Relaxed structures from a DFT study of the gas-phase ligand exchange ZnCl2 + BH3 → ZnHCl + BH2Cl

They can include metastable forms and fragments. Learned potentials proposed many of the starting structures.

An intermediate (1 B, 2 Cl, 3 H and 1 Zn atoms, singlet), relaxed in ωB97X-D3(BJ):
7
pbc="F F F"
Zn 0.745 1.004 -0.366
Cl 2.209 2.201 -1.274
Cl -0.983 0.985 1.052
B -0.599 -0.836 0.286
H -1.539 -1.131 -0.389
H 0.416 -0.697 -0.504
H -0.249 -1.527 1.195
